Relaxed structures: SrPdF6

In SrPdF6, one F atom in 24 was replaced by O or S. All runs used one cell of 32 atoms, in which the atoms and the lattice relaxed.

SrPdF6 (R-3), relaxed in PBEsol:
{"group": "R-3", "cell": {"a": 5.398, "c": 14.991}, "sites": [["F", "18f", 0.0152, 0.7208, 0.4253], ["Pd", "3b", 0, 0, 0.5], ["Sr", "3a", 0, 0, 0]]}

O substituting for F in SrPdF6 (R-3), 1 in 24, spin-polarized, relaxed in PBEsol:
32
Lattice="5.2871 -3.1567 4.9895 0.0209 6.246 4.9244 -5.3611 -3.2217 5.0281" pbc="T T T"
F -1.207 -1.593 3.61
F 1.808 -0.177 3.588
F -0.747 1.719 3.595
Sr 0.008 -3.127 5.043
Sr -2.694 1.346 5.004
F 3.242 -3.481 6.334
F -1.46 -0.189 6.349
F 0.777 1.333 6.35
F -1.873 3.226 6.308
F 1.132 4.652 6.29
F -2 -3.349 6.388
F -4.57 -1.426 6.376
F 0.948 -1.367 6.441
F 3.678 -0.139 6.364
Pd -2.709 -4.716 7.52
Pd 5.24 -0.061 7.46
Pd 0.112 -0.026 7.523
F -3.433 3.176 8.527
F 1.693 -3.543 8.557
F -3.845 -0.039 8.596
O 1.574 0.136 8.622
F -0.8 1.298 8.569
F 4.408 1.253 8.564
F 1.984 3.382 8.558
F -1.17 -4.62 8.65
F -0.589 -1.398 8.669
Sr 5.237 3.09 9.887
Sr -2.626 -1.615 9.974
F 0.565 -1.909 11.349
F 1.031 1.299 11.253
F -1.84 0.207 11.356
Pd 2.566 1.386 12.388

S substituting for F in SrPdF6 (R-3), 1 in 24, spin-polarized, relaxed in PBEsol:
32
Lattice="5.4704 -3.1489 5.3436 0.377 5.9477 4.7022 -5.3638 -3.521 4.9873" pbc="T T T"
Pd 2.493 -1.505 2.654
F -0.541 1.544 3.248
F -1.447 -1.694 3.687
F 1.578 -0.245 3.759
Sr -2.119 0.692 4.891
Sr -0.1 -3.09 5.299
Sr 5.236 -2.97 5.417
F -1.723 2.787 6.073
F 1.468 4.507 6.061
F -4.074 -1.855 6.244
F -0.977 -0.864 6.23
F 1.145 0.972 6.289
F 4.441 -0.239 6.354
F 1.471 -1.691 6.63
F 3.345 -3.632 6.721
F -1.936 -3.579 6.783
Pd -4.985 -0.568 7.312
Pd 0.517 -0.316 7.576
F -3.34 2.781 8.274
F 2.001 3.017 8.281
F -0.508 1.057 8.472
F -3.572 -0.598 8.591
F 4.919 1.112 8.718
F -0.201 -1.625 8.789
F 1.707 -3.645 8.894
S 2.185 0.152 8.936
F -1.483 -5.007 8.982
Sr -2.25 -2.233 9.873
F -1.574 -0.36 11.257
F 1.393 0.971 11.346
F 1.381 -2.35 11.675
Pd 2.91 0.971 12.511
